Relaxed structures from a DFT study of one W atom on free-standing monolayer 1H-MoS2 with O in place of one S of the upper face

They can include metastable forms and reference structures, such as a clean host or a free molecule. Learned potentials proposed many of the starting structures, and made any amorphous part.

A slab (Mo27OS53W, net moment 2 μB), relaxed in r2SCAN+rVV10:
82
Lattice="14.2758 8.2421 0 -14.2758 8.2421 0 0 0 17" pbc="T T F"
S -0.031 0.118 6.49
S -1.639 2.808 6.639
S 1.604 2.763 6.683
S -3.206 5.535 6.73
S -0.017 5.53 6.707
S 3.169 5.483 6.741
S 4.754 8.225 6.743
S 7.906 8.231 6.726
S 11.049 8.245 6.652
S 9.476 11.011 6.709
S -4.774 13.719 6.74
S -1.619 13.674 6.682
S -6.376 5.518 6.769
S 6.341 5.47 6.753
S -11.123 8.176 6.839
S -7.952 8.246 6.791
S 1.565 8.248 6.755
S -4.776 8.269 6.787
S -1.606 8.271 6.772
S -9.519 10.966 6.765
S -6.348 10.983 6.788
S -3.152 10.999 6.803
S 0.017 10.999 6.82
S 3.153 10.993 6.804
S 6.32 10.995 6.757
S 4.716 13.745 6.834
S 1.589 13.709 6.855
Mo -1.61 0.954 8.137
Mo -0.079 14.847 8.065
Mo 1.473 0.94 8.203
Mo -0.023 3.669 8.223
Mo 3.15 3.649 8.297
Mo -3.194 3.678 8.252
Mo 6.332 3.657 8.329
Mo -4.773 6.421 8.319
Mo -1.603 6.414 8.292
Mo 1.572 6.4 8.289
Mo 4.756 6.392 8.301
Mo 7.93 6.408 8.298
Mo 11.111 6.433 8.251
Mo -0.011 9.147 8.342
Mo 3.175 9.118 8.31
Mo 6.343 9.148 8.298
Mo -9.543 9.154 8.322
Mo -3.182 9.168 8.348
Mo 9.508 9.168 8.252
Mo -4.756 11.918 8.333
Mo 7.919 11.907 8.301
Mo -7.941 6.415 8.353
Mo -6.363 9.162 8.351
Mo -1.558 11.928 8.357
Mo 1.588 11.86 8.423
Mo 4.766 11.887 8.355
Mo 3.148 14.585 8.45
O -0.114 0.11 9.288
S -4.751 2.743 9.825
S -1.593 2.718 9.761
S 1.511 2.724 9.8
S -3.177 5.478 9.845
S -0.018 5.463 9.823
S 3.154 5.478 9.85
S 9.548 5.535 9.849
S 7.95 8.248 9.839
S 11.148 8.283 9.766
S -1.461 13.903 9.815
S 4.716 2.736 9.88
S -9.464 5.468 9.934
S -6.338 5.484 9.88
S 6.344 5.496 9.867
S -4.771 8.24 9.898
S -1.599 8.216 9.885
S 1.584 8.204 9.871
S 4.771 8.21 9.859
S -7.976 8.252 9.907
S 3.22 10.877 9.898
S -6.352 11.005 9.894
S -3.168 11.019 9.9
S -0.026 10.958 9.932
S 6.368 10.963 9.877
S -11.439 8.188 10.075
S 1.949 13.357 10.356
W 0.782 15.252 10.51

A slab (Mo27OS53W, net moment 2 μB), relaxed in r2SCAN+rVV10:
82
Lattice="14.2758 8.2421 0 -14.2758 8.2421 0 0 0 17" pbc="T T F"
S -0.001 16.47 6.268
S 9.498 5.482 6.44
S -11.097 8.242 6.419
S 11.095 8.242 6.419
S -1.58 13.717 6.407
S 1.578 13.717 6.407
S 4.776 13.725 6.44
S -1.623 2.726 6.464
S 1.62 2.727 6.464
S -4.754 2.759 6.482
S 4.752 2.759 6.482
S -6.325 5.494 6.488
S -3.139 5.501 6.549
S 3.136 5.501 6.549
S 6.322 5.494 6.488
S -7.932 8.241 6.468
S -4.755 8.224 6.495
S -1.58 8.21 6.532
S 1.578 8.211 6.532
S 4.753 8.224 6.495
S 7.93 8.241 6.467
S -6.353 10.979 6.471
S -3.172 10.978 6.461
S -0.001 10.962 6.463
S 3.17 10.978 6.461
S 6.35 10.979 6.471
S -0.001 5.465 6.638
Mo -12.751 9.071 7.935
Mo 12.749 9.071 7.935
Mo -0.001 14.708 7.915
Mo -0.002 3.536 8.004
Mo -7.938 6.406 8.02
Mo 7.935 6.406 8.02
Mo 9.531 9.15 8.014
Mo -9.533 9.15 8.015
Mo -6.352 9.153 8.034
Mo -3.182 9.173 8.045
Mo 3.18 9.174 8.044
Mo 6.349 9.153 8.034
Mo -7.928 11.898 8.038
Mo -4.758 11.906 8.012
Mo -1.578 11.917 8.001
Mo 1.576 11.917 8.001
Mo 4.756 11.907 8.012
Mo 7.925 11.898 8.037
Mo -3.166 14.643 7.969
Mo 3.164 14.643 7.969
Mo -3.183 3.648 8.06
Mo 3.181 3.649 8.06
Mo -4.759 6.405 8.072
Mo -1.593 6.429 8.148
Mo 1.591 6.429 8.148
Mo 4.757 6.406 8.072
Mo -0.001 9.173 8.067
O -0.001 16.444 9.003
S -11.163 8.207 9.53
S 11.16 8.207 9.53
S -1.548 13.791 9.52
S 1.546 13.791 9.52
S -1.618 2.601 9.617
S 1.615 2.601 9.617
S -6.37 5.488 9.598
S 6.367 5.488 9.597
S -7.954 8.235 9.579
S 7.952 8.235 9.579
S -4.772 8.254 9.606
S -1.621 8.32 9.634
S 1.619 8.32 9.634
S 4.769 8.254 9.605
S -9.502 10.96 9.593
S -6.334 10.989 9.584
S -3.166 11.027 9.575
S -0.001 11.034 9.582
S 3.164 11.027 9.575
S 6.331 10.989 9.584
S 9.5 10.96 9.593
S -4.735 13.742 9.556
S 4.733 13.742 9.556
S -3.196 5.468 9.653
S 3.194 5.468 9.653
S -0.001 5.938 10.047
W -0.002 3.834 10.732

A slab (Mo27OS53W), relaxed in r2SCAN+rVV10:
82
Lattice="14.2758 8.2421 0 -14.2758 8.2421 0 0 0 17" pbc="T T F"
S 0.339 0.217 5.8
W 13.593 7.871 7.582
S 11.193 8.25 7.931
S -1.555 13.846 7.932
S 1.517 2.694 7.984
S 4.721 2.75 7.985
S -4.756 2.782 8.031
S -9.537 5.51 8.02
S -6.355 5.509 8.023
S -3.179 5.492 8.038
S -0.018 5.506 8.02
S 3.139 5.489 8.003
S 6.326 5.512 7.994
S 9.514 5.517 7.995
S -11.205 8.245 7.984
S -7.973 8.252 8.003
S -4.775 8.252 8.014
S -1.595 8.254 8.021
S 1.573 8.262 8.024
S 4.738 8.259 8.014
S 7.938 8.275 8.008
S -6.36 11.001 7.994
S -3.161 11.015 8.009
S 0.01 11.01 8.032
S 3.146 11.02 8.039
S 6.33 11.012 8.021
S -1.596 2.736 8.06
S 1.551 13.769 8.06
Mo 1.396 0.83 9.484
Mo 3.129 3.635 9.544
Mo 6.319 3.672 9.543
Mo 7.927 6.43 9.546
Mo -9.584 9.17 9.544
Mo -4.765 11.928 9.546
Mo -1.575 0.927 9.646
Mo -6.355 3.676 9.581
Mo -3.178 3.668 9.612
Mo -0.013 3.664 9.572
Mo -11.13 6.435 9.572
Mo -7.952 6.428 9.569
Mo -4.77 6.426 9.579
Mo -1.597 6.425 9.585
Mo 1.57 6.419 9.569
Mo 4.737 6.412 9.555
Mo 11.111 6.439 9.552
Mo -6.375 9.174 9.555
Mo -3.185 9.18 9.564
Mo -0.015 9.178 9.581
Mo 3.159 9.176 9.58
Mo 6.337 9.172 9.564
Mo 9.545 9.184 9.563
Mo 1.567 11.933 9.613
Mo 4.745 11.925 9.585
Mo -1.57 11.952 9.564
Mo -0.005 14.692 9.646
O 14.229 8.239 10.676
S 1.532 2.655 11.081
S 4.72 2.749 11.097
S -9.533 5.525 11.13
S -6.363 5.515 11.132
S -3.184 5.517 11.147
S -0.002 5.502 11.13
S 3.15 5.47 11.107
S 6.332 5.503 11.1
S 9.512 5.516 11.098
S 4.751 8.241 11.12
S -11.231 8.277 11.081
S -7.984 8.271 11.107
S -4.784 8.272 11.119
S -1.607 8.264 11.133
S 1.574 8.251 11.132
S 7.941 8.262 11.107
S -6.365 11.011 11.1
S -3.171 11.024 11.107
S -0.031 11.016 11.144
S 3.165 11.004 11.148
S 6.333 10.996 11.133
S 9.504 10.985 11.143
S -1.548 2.787 11.2
S 11.105 8.234 11.151
S -1.613 13.778 11.151
S 1.619 13.785 11.2

A slab (Mo27OS53W, net moment 2 μB), relaxed in r2SCAN+rVV10:
82
Lattice="14.2758 8.2421 0 -14.2758 8.2421 0 0 0 17" pbc="T T F"
S -14.157 8.176 5.802
S -1.564 2.786 5.925
S 10.965 8.203 5.928
S 1.643 2.745 6.037
S -0.015 5.556 6.049
S -4.738 2.77 6.113
S -9.492 5.484 6.139
S -3.166 5.458 6.143
S 3.185 5.469 6.146
S -11.061 8.243 6.082
S 7.895 8.235 6.125
S -1.598 8.253 6.142
S 1.589 8.255 6.137
S 0.004 10.984 6.133
S -4.78 13.712 6.12
S -1.57 13.715 6.063
S 1.593 13.71 6.089
S 4.754 2.762 6.169
S -6.332 5.494 6.161
S 6.338 5.48 6.166
S -7.919 8.244 6.169
S -4.755 8.228 6.176
S 4.753 8.23 6.163
S -6.35 10.979 6.179
S -3.178 10.986 6.152
S 3.181 10.986 6.151
S 6.357 10.987 6.156
Mo 12.739 9.063 7.225
Mo 1.528 0.889 7.528
Mo 0.025 3.642 7.545
Mo -3.067 3.572 7.647
Mo 11.13 6.435 7.595
Mo 9.528 9.174 7.623
Mo -0.002 14.728 7.559
Mo 3.123 3.642 7.699
Mo -6.315 3.659 7.702
Mo 6.34 3.66 7.735
Mo -7.927 6.406 7.716
Mo -4.737 6.378 7.716
Mo -1.586 6.396 7.671
Mo 1.582 6.398 7.661
Mo 4.753 6.396 7.72
Mo 7.939 6.413 7.695
Mo -6.34 9.149 7.735
Mo -9.536 9.158 7.701
Mo -3.166 9.159 7.716
Mo -0.003 9.159 7.696
Mo 3.167 9.157 7.71
Mo 6.347 9.153 7.708
Mo -4.751 11.914 7.711
Mo -1.574 11.927 7.677
Mo 1.58 11.918 7.687
Mo 4.765 11.905 7.708
Mo 3.16 14.656 7.652
O -0.106 0.152 8.604
S 11.291 8.378 9.06
S -4.665 2.722 9.219
S -3.11 5.391 9.23
S -0.009 5.422 9.167
S 9.579 5.547 9.221
S 1.573 8.218 9.246
S -11.21 8.25 9.177
S 7.979 8.259 9.229
S -0.003 11.008 9.246
S 4.73 13.749 9.247
S -1.548 13.832 9.165
S 1.527 13.814 9.187
S 1.381 2.582 9.289
S 4.714 2.738 9.266
S -6.328 5.477 9.271
S 3.134 5.476 9.251
S 6.358 5.504 9.275
S -7.954 8.239 9.274
S -4.737 8.217 9.279
S -1.578 8.22 9.251
S 4.756 8.24 9.268
S -6.331 10.994 9.283
S -3.148 11.014 9.258
S 3.161 11.004 9.258
S 6.366 10.988 9.263
W -0.984 2.031 9.399
S -1.796 2.84 11.198

A slab (Mo27OS53W, net moment 2 μB), relaxed in r2SCAN+rVV10:
82
Lattice="14.2758 8.2421 0 -14.2758 8.2421 0 0 0 17" pbc="T T F"
S -11.029 8.18 6.049
S 11.027 8.18 6.049
S -0.001 0.041 6.082
S -4.759 2.767 6.142
S -1.598 2.813 6.1
S 1.596 2.813 6.101
S 4.757 2.767 6.142
S -7.896 8.234 6.14
S 7.894 8.234 6.14
S -4.773 13.716 6.149
S 4.771 13.716 6.149
S -6.329 5.498 6.162
S -3.173 5.494 6.185
S -0.001 5.509 6.184
S 3.171 5.494 6.185
S 6.327 5.498 6.162
S -4.735 8.247 6.181
S 4.733 8.247 6.181
S -1.579 8.251 6.2
S 1.577 8.251 6.2
S -6.339 10.988 6.163
S -3.15 11.003 6.189
S -0.001 11.007 6.2
S 3.148 11.003 6.189
S 6.337 10.988 6.163
S -1.551 13.768 6.174
S 1.549 13.768 6.174
Mo -12.603 9.183 7.554
Mo 12.601 9.183 7.554
Mo -3.172 3.64 7.717
Mo -0.001 3.647 7.704
Mo 3.17 3.64 7.717
Mo -6.345 3.663 7.713
Mo 6.343 3.663 7.713
Mo -11.098 6.409 7.684
Mo -7.924 6.407 7.706
Mo -4.755 6.411 7.736
Mo -1.587 6.406 7.748
Mo 1.585 6.406 7.748
Mo 4.753 6.411 7.737
Mo 7.922 6.407 7.706
Mo 11.096 6.409 7.684
Mo -9.501 9.153 7.664
Mo -6.338 9.157 7.719
Mo -3.164 9.17 7.748
Mo 3.162 9.17 7.749
Mo 6.336 9.157 7.719
Mo 9.499 9.153 7.664
Mo -4.76 11.907 7.724
Mo -1.574 11.945 7.746
Mo 1.572 11.945 7.746
Mo 4.758 11.907 7.724
Mo -0.001 14.783 7.722
Mo -0.001 9.172 7.76
S -11.109 8.245 9.194
S 11.107 8.245 9.194
S -1.521 2.654 9.316
S 1.519 2.654 9.317
S -9.521 5.505 9.26
S -6.352 5.491 9.277
S -3.176 5.469 9.288
S -0.001 5.469 9.286
S 3.174 5.469 9.288
S 6.35 5.491 9.277
S 9.519 5.505 9.26
S -7.942 8.242 9.254
S -4.761 8.248 9.291
S -1.589 8.244 9.309
S 1.586 8.244 9.309
S 4.759 8.248 9.291
S 7.94 8.242 9.255
S -9.511 10.963 9.253
S -6.349 10.989 9.275
S -3.169 11.02 9.296
S -0.001 11.025 9.309
S 3.166 11.02 9.296
S 6.347 10.99 9.275
S 9.508 10.963 9.253
S -1.567 13.835 9.274
S 1.564 13.835 9.274
W -0.001 0.704 9.556
O 0.001 16.207 10.951

A slab (Mo27OS53W, net moment 2 μB), relaxed in r2SCAN+rVV10:
82
Lattice="14.2758 8.2421 0 -14.2758 8.2421 0 0 0 17" pbc="T T F"
S 10.849 8.094 6.603
S 0.157 16.384 6.714
S -1.599 3.034 6.811
S -1.535 13.693 6.819
S 1.632 13.668 6.846
S -4.764 2.8 6.858
S -6.354 5.504 6.871
S 6.302 5.472 6.937
S -3.197 5.577 6.907
S -11.048 8.218 6.87
S 1.59 8.218 6.929
S 4.743 8.183 6.925
S 7.881 8.225 6.868
S -7.939 8.257 6.906
S -4.781 8.293 6.885
S -1.595 8.272 6.9
S 3.194 10.936 6.875
S -6.397 11.006 6.915
S -3.192 11.003 6.883
S 0.004 10.962 6.874
S 6.346 10.951 6.877
S -4.804 13.694 6.858
S 4.793 13.698 6.859
S 4.68 2.757 6.977
S 3.137 5.416 6.993
S -0.001 5.533 6.965
S 1.473 2.684 7.096
Mo 12.607 9.174 7.733
Mo 9.521 9.178 8.35
Mo -3.139 14.626 8.328
Mo -7.931 6.398 8.435
Mo 7.93 6.407 8.444
Mo -4.795 6.467 8.436
Mo -3.185 9.193 8.449
Mo -4.777 11.912 8.448
Mo -1.578 11.912 8.42
Mo 1.612 11.864 8.42
Mo 4.773 11.874 8.428
Mo 7.921 11.902 8.424
Mo 0.064 14.606 8.382
Mo 3.218 14.602 8.416
Mo 6.313 3.657 8.505
Mo -3.221 3.755 8.468
Mo 1.58 6.423 8.521
Mo 4.739 6.379 8.514
Mo -1.603 6.483 8.486
Mo -12.616 8.92 8.525
Mo -9.519 9.136 8.484
Mo 3.181 9.14 8.469
Mo 6.34 9.134 8.453
Mo -6.359 9.179 8.461
Mo -0.006 9.169 8.46
Mo 3.102 3.604 8.568
Mo -0.126 3.806 8.636
S 11.409 8.371 9.682
W -0.692 1.266 9.817
O 0.408 16.124 9.764
S -1.552 13.78 9.934
S -6.356 5.49 9.988
S 6.365 5.499 10.047
S 9.575 5.536 9.957
S -3.255 5.604 10.005
S -7.918 8.219 10.015
S 4.766 8.234 10.037
S -4.774 8.281 10.009
S -1.61 8.309 10.029
S 1.586 8.279 10.04
S 7.993 8.256 9.966
S -6.346 11 10.031
S -3.169 11.027 9.997
S 0.002 11.009 9.99
S 3.19 10.979 9.999
S 6.353 10.974 9.994
S 9.503 10.975 9.966
S 1.614 13.676 9.956
S 4.779 13.693 9.988
S 3.147 5.465 10.09
S -0.019 5.647 10.108
S -11.021 8.124 10.055
S -9.54 10.952 10.075
S 1.411 2.573 10.153
S -1.732 3.268 10.397

A slab (Mo27OS53W, net moment 2 μB), relaxed in r2SCAN+rVV10:
82
Lattice="14.2758 8.2421 0 -14.2758 8.2421 0 0 0 17" pbc="T T F"
S -10.818 8.064 6.83
S -14.104 8.17 6.779
S 0.008 5.725 6.947
S 7.706 8.071 6.927
S 1.501 2.641 7.015
S -1.571 3.011 6.962
S -6.261 5.447 7.024
S 3.124 5.448 7.017
S 6.251 5.4 7.005
S -3.151 5.724 6.956
S 10.923 8.133 6.955
S -7.824 8.189 7.001
S 4.688 8.19 7.02
S -4.731 8.309 7.029
S 1.592 8.307 7.023
S -1.572 8.38 7.027
S -9.545 10.933 6.994
S 6.408 10.919 7.019
S -6.362 10.974 7.013
S -3.163 11.045 7.029
S 0.027 11.035 7.015
S 3.217 10.974 7.008
S 4.893 13.627 6.977
S -4.824 13.686 7.005
S 1.653 13.686 6.966
S -1.552 13.754 6.99
S 9.632 10.893 7.079
Mo -12.323 8.814 8.415
W -0.299 1.521 8.452
Mo 3.135 3.586 8.544
Mo -9.44 9.072 8.533
Mo 11.427 9.814 8.531
Mo -3.2 14.578 8.541
Mo 3.316 14.56 8.506
Mo 0.08 14.671 8.479
Mo 0.004 4.037 8.554
Mo -3.131 4.052 8.576
Mo 4.697 6.346 8.575
Mo 7.806 6.313 8.57
Mo -7.85 6.353 8.561
Mo -4.729 6.484 8.59
Mo 1.586 6.48 8.581
Mo -1.568 6.574 8.59
Mo 9.171 8.844 8.56
Mo 6.278 9.071 8.577
Mo -6.32 9.165 8.581
Mo -3.158 9.239 8.595
Mo 0.021 9.236 8.59
Mo 3.168 9.169 8.583
Mo -7.981 11.836 8.567
Mo 4.829 11.843 8.564
Mo 7.986 11.849 8.573
Mo -4.793 11.9 8.577
Mo 1.641 11.913 8.559
Mo -1.552 11.961 8.571
O -14.007 8.187 9.546
S 1.474 2.557 9.989
S 9.636 10.881 10.048
S -1.54 2.92 10.121
S -6.285 5.446 10.128
S 3.123 5.416 10.117
S 6.254 5.394 10.138
S -10.941 8.082 10.138
S 10.969 8.142 10.12
S -7.873 8.192 10.121
S 4.693 8.186 10.141
S -9.572 10.907 10.103
S 6.4 10.929 10.126
S -6.373 10.981 10.139
S 3.212 11 10.133
S -3.158 11.069 10.139
S 0.038 11.066 10.135
S -4.802 13.707 10.12
S 4.847 13.661 10.111
S -1.515 13.837 10.08
S 1.639 13.768 10.073
S -3.148 5.704 10.221
S 0.015 5.686 10.21
S 7.725 8.072 10.214
S -4.745 8.309 10.153
S 1.597 8.302 10.15
S -1.567 8.378 10.163

A slab (Mo27OS53W), relaxed in r2SCAN+rVV10:
82
Lattice="14.2758 8.2421 0 -14.2758 8.2421 0 0 0 17" pbc="T T F"
S -13.754 8.009 6.454
S 11.502 8.105 6.663
S -1.565 2.799 6.797
S 1.715 2.792 6.829
S -10.819 8.185 6.851
S 1.736 13.59 6.91
S 0.01 5.535 6.961
S 3.191 5.526 7.02
S -3.192 5.597 7.004
S -7.799 8.227 7.021
S -1.581 8.282 7.037
S -9.427 10.999 6.976
S -3.157 11.037 7.049
S 0.025 10.985 7.03
S -1.554 13.711 6.954
S 4.879 13.661 7.033
S -6.301 5.448 7.124
S 6.333 5.516 7.114
S 9.48 5.594 7.116
S 1.574 8.25 7.052
S 4.711 8.234 7.142
S -4.722 8.272 7.066
S 3.221 10.94 7.086
S -6.298 11.026 7.054
S 6.349 10.934 7.208
S 9.477 10.914 7.225
S 7.807 8.255 7.316
W -0.904 0.745 7.986
Mo -12.471 9.1 8.265
Mo 0.179 14.661 8.323
Mo 0.054 3.626 8.399
Mo 11.109 9.541 8.431
Mo 3.205 3.636 8.497
Mo -11.014 6.392 8.482
Mo 11.16 6.511 8.543
Mo -9.418 9.147 8.52
Mo -3.155 3.869 8.595
Mo -7.881 6.426 8.616
Mo -1.574 6.429 8.571
Mo 1.563 6.387 8.573
Mo -4.727 6.454 8.644
Mo -6.292 9.189 8.612
Mo -3.144 9.202 8.611
Mo -0.006 9.172 8.602
Mo -7.924 11.888 8.603
Mo 1.622 11.889 8.582
Mo -4.734 11.953 8.616
Mo -1.536 11.954 8.568
Mo 4.702 6.379 8.662
Mo 3.108 9.134 8.663
Mo 4.758 11.898 8.675
Mo -6.378 3.689 8.764
Mo 7.83 6.383 8.761
Mo 6.164 9.124 8.811
Mo 8.977 9.103 9.155
O -14.008 8.218 9.319
S -1.529 2.482 9.855
S 1.597 2.619 9.938
S -11.076 8.241 9.996
S 1.617 13.814 10.03
S -1.442 13.903 10.011
S -0.007 5.37 10.066
S 3.101 5.399 10.137
S -9.521 5.549 10.149
S -7.897 8.275 10.149
S -9.533 10.947 10.1
S 0.011 11.031 10.145
S 6.246 5.382 10.233
S -6.34 5.572 10.233
S -3.111 5.58 10.212
S 1.509 8.193 10.175
S -4.719 8.299 10.185
S -1.57 8.253 10.153
S -6.314 11.017 10.167
S 3.13 10.999 10.205
S -3.116 11.061 10.152
S -4.683 13.766 10.165
S -4.753 2.924 10.339
S 4.557 8.169 10.285
S 10.842 8.172 10.33
S 6.268 11.03 10.313
S 7.506 8.022 10.546

A slab (Mo27OS53W, net moment 2 μB), relaxed in r2SCAN+rVV10:
82
Lattice="14.2758 8.2421 0 -14.2758 8.2421 0 0 0 17" pbc="T T F"
S 0.009 16.084 5.799
W -0.004 0.776 7.583
S -1.53 2.666 7.933
S 1.525 2.664 7.93
S -9.52 5.504 8.02
S -6.352 5.495 8.022
S -3.178 5.471 8.01
S -0.002 5.485 7.995
S 3.175 5.471 8.008
S 6.35 5.495 8.021
S 9.518 5.504 8.02
S -7.951 8.248 8.039
S -4.764 8.25 8.014
S -1.591 8.248 7.994
S 1.588 8.248 7.994
S 4.761 8.25 8.013
S 7.949 8.248 8.039
S -9.511 10.968 8.032
S -6.35 10.99 8.024
S -3.165 11.02 8.002
S -0.001 11.02 7.985
S 3.162 11.02 8.002
S 6.347 10.99 8.024
S 9.508 10.969 8.033
S -1.555 13.823 7.984
S 1.553 13.823 7.984
S -11.128 8.255 8.061
S 11.128 8.256 8.061
Mo -1.586 6.403 9.547
Mo 1.583 6.403 9.546
Mo -0.001 9.174 9.543
Mo -1.564 11.956 9.543
Mo 1.562 11.956 9.543
Mo -0.001 14.861 9.483
Mo -3.162 3.625 9.565
Mo -0.001 3.641 9.552
Mo 3.159 3.625 9.563
Mo -6.342 3.664 9.582
Mo 6.339 3.664 9.581
Mo -11.118 6.42 9.572
Mo -7.935 6.412 9.585
Mo -4.755 6.409 9.565
Mo 4.753 6.408 9.564
Mo 7.932 6.412 9.585
Mo 11.116 6.42 9.572
Mo -12.706 9.142 9.645
Mo 12.704 9.143 9.649
Mo -9.532 9.159 9.613
Mo -6.347 9.159 9.58
Mo -3.165 9.175 9.555
Mo 3.163 9.175 9.555
Mo 6.345 9.159 9.58
Mo 9.529 9.159 9.613
Mo -4.755 11.914 9.569
Mo 4.753 11.914 9.569
O -0.001 0.041 10.677
S -4.742 2.76 11.144
S 4.739 2.76 11.144
S -6.337 5.5 11.134
S -3.165 5.475 11.108
S -0.001 5.487 11.098
S 3.163 5.474 11.107
S 6.335 5.5 11.133
S -7.927 8.24 11.148
S -4.742 8.248 11.12
S -1.58 8.248 11.1
S 1.578 8.247 11.1
S 4.739 8.248 11.119
S 7.925 8.24 11.148
S -6.34 10.994 11.132
S -3.143 11.02 11.107
S -0.001 11.021 11.096
S 3.14 11.02 11.107
S 6.337 10.994 11.132
S -4.747 13.734 11.13
S 4.744 13.734 11.13
S -1.514 13.829 11.081
S 1.511 13.829 11.081
S -1.558 2.75 11.153
S 1.556 2.748 11.151
S -11.11 8.188 11.201
S 11.107 8.188 11.201

A slab (Mo27OS53W, net moment 4 μB), relaxed in r2SCAN+rVV10:
82
Lattice="14.2758 8.2421 0 -14.2758 8.2421 0 0 0 17" pbc="T T F"
S 11.034 8.187 6.05
S 0.007 0.048 6.082
S -4.752 2.774 6.143
S -1.59 2.82 6.101
S 1.603 2.82 6.101
S 4.765 2.774 6.144
S -11.021 8.188 6.05
S -7.888 8.241 6.141
S 7.901 8.241 6.141
S -4.766 13.723 6.15
S 4.779 13.723 6.15
S -6.321 5.506 6.163
S -3.166 5.501 6.186
S 0.006 5.517 6.185
S 3.179 5.501 6.186
S 6.334 5.506 6.163
S -4.728 8.254 6.182
S -1.572 8.258 6.202
S 1.585 8.258 6.202
S 4.741 8.254 6.182
S -6.332 10.995 6.164
S -3.143 11.01 6.19
S 0.007 11.014 6.202
S 3.156 11.011 6.19
S 6.345 10.995 6.164
S -1.544 13.775 6.174
S 1.557 13.775 6.174
Mo -12.595 9.19 7.555
Mo 12.608 9.19 7.555
Mo -3.164 3.647 7.719
Mo 3.177 3.647 7.718
Mo -6.337 3.671 7.715
Mo 0.006 3.654 7.705
Mo 6.35 3.671 7.715
Mo -11.09 6.416 7.685
Mo -7.916 6.414 7.707
Mo -4.747 6.418 7.738
Mo -1.579 6.413 7.749
Mo 1.592 6.413 7.749
Mo 4.76 6.418 7.738
Mo 7.929 6.414 7.707
Mo 11.103 6.416 7.685
Mo -9.494 9.16 7.666
Mo -6.33 9.164 7.721
Mo 3.17 9.178 7.75
Mo 6.343 9.164 7.721
Mo 9.507 9.16 7.665
Mo -4.752 11.914 7.725
Mo 4.765 11.914 7.725
Mo -1.566 11.952 7.747
Mo 1.579 11.952 7.747
Mo 0.006 14.791 7.723
Mo -3.157 9.177 7.75
Mo 0.007 9.179 7.761
S -11.102 8.252 9.195
S 11.115 8.252 9.194
S -1.513 2.659 9.317
S 1.526 2.66 9.318
S -9.514 5.512 9.262
S -6.344 5.499 9.278
S -3.168 5.476 9.289
S 0.007 5.476 9.287
S 3.181 5.476 9.289
S 6.357 5.499 9.278
S 9.527 5.512 9.261
S -7.934 8.25 9.256
S 7.948 8.25 9.256
S -4.754 8.255 9.293
S -1.581 8.251 9.31
S 1.594 8.251 9.31
S 4.767 8.255 9.293
S -9.503 10.97 9.255
S -6.341 10.997 9.276
S -3.161 11.027 9.297
S 0.007 11.032 9.31
S 3.174 11.027 9.297
S 6.354 10.997 9.276
S 9.516 10.97 9.254
S -1.559 13.843 9.275
S 1.572 13.843 9.274
W 0.007 0.711 9.556
O 0.005 16.212 10.95

A slab (Mo27OS53W, net moment 4 μB), relaxed in r2SCAN+rVV10:
82
Lattice="14.2758 8.2421 0 -14.2758 8.2421 0 0 0 17" pbc="T T F"
S -13.977 8.073 6.678
S -1.571 3.117 6.829
S 10.796 8.052 6.831
S -10.999 8.234 7.018
S 1.649 13.657 7.019
S -4.784 2.766 7.063
S 1.614 2.752 7.076
S -9.472 5.473 7.056
S -6.332 5.513 7.077
S 3.177 5.491 7.111
S 6.33 5.481 7.109
S -3.188 5.575 7.084
S 0.036 5.559 7.102
S -7.893 8.246 7.086
S 4.74 8.22 7.107
S 7.858 8.221 7.085
S -4.746 8.276 7.106
S -1.578 8.269 7.108
S 1.592 8.251 7.113
S -9.5 10.997 7.096
S -6.346 10.987 7.113
S -3.164 10.994 7.112
S 0.006 10.978 7.096
S 3.192 10.961 7.086
S 6.339 10.975 7.078
S -4.792 13.681 7.104
S -1.574 13.718 7.077
W -1.579 0.918 7.378
Mo -12.632 9.08 8.526
Mo 0.099 14.648 8.526
Mo -6.35 3.671 8.621
Mo -3.192 3.718 8.599
Mo 0.005 3.699 8.619
Mo -11.067 6.394 8.583
Mo -7.916 6.41 8.634
Mo -4.76 6.442 8.65
Mo 11.079 6.395 8.621
Mo -9.487 9.148 8.632
Mo 9.464 9.154 8.6
Mo 1.614 11.891 8.632
Mo 4.771 11.9 8.634
Mo 3.175 3.644 8.651
Mo -1.579 6.441 8.656
Mo 1.601 6.427 8.671
Mo 4.754 6.397 8.673
Mo 7.912 6.396 8.657
Mo 6.321 9.15 8.651
Mo -6.336 9.163 8.667
Mo -3.159 9.175 8.673
Mo 0.009 9.168 8.669
Mo 3.177 9.155 8.667
Mo -7.932 11.9 8.67
Mo -4.762 11.891 8.672
Mo -1.564 11.919 8.651
Mo -1.347 0.784 9.589
O -13.97 8.07 9.722
S 1.557 2.658 10.137
S -4.755 2.751 10.137
S -11.1 8.224 10.143
S -1.518 13.812 10.137
S 1.608 13.75 10.143
S -9.514 5.497 10.177
S -6.343 5.492 10.195
S -3.187 5.517 10.19
S 0.016 5.505 10.201
S 3.169 5.467 10.226
S 6.343 5.487 10.23
S -7.927 8.229 10.206
S 4.755 8.236 10.225
S -4.751 8.255 10.225
S -1.576 8.254 10.229
S 1.593 8.253 10.231
S 7.909 8.251 10.191
S -9.522 10.967 10.21
S -6.347 10.984 10.232
S -3.147 11.012 10.226
S 0.021 11.011 10.21
S 3.19 10.999 10.206
S 6.351 10.996 10.195
S -4.755 13.725 10.203
S -1.608 2.965 10.321
S 10.909 8.161 10.322
